Relaxed crystal structures

Pt3PbP (P4/nmm), relaxed in r2SCAN:
{"group": "P4/nmm", "origin": 2, "cell": {"a": 5.706, "c": 5.581}, "sites": [["Pt", "2c", 0.25, 0.25, 0.3712], ["Pt", "4d", 0, 0, 0], ["Pb", "2b", 0.75, 0.25, 0.5], ["P", "2c", 0.25, 0.25, 0.778]]}

PtPb2 (I4/mcm), relaxed in r2SCAN:
{"group": "I4/mcm", "cell": {"a": 7.016, "c": 5.816}, "sites": [["Pt", "4a", 0, 0, 0.25], ["Pb", "8h", 0.1611, 0.6611, 0]]}
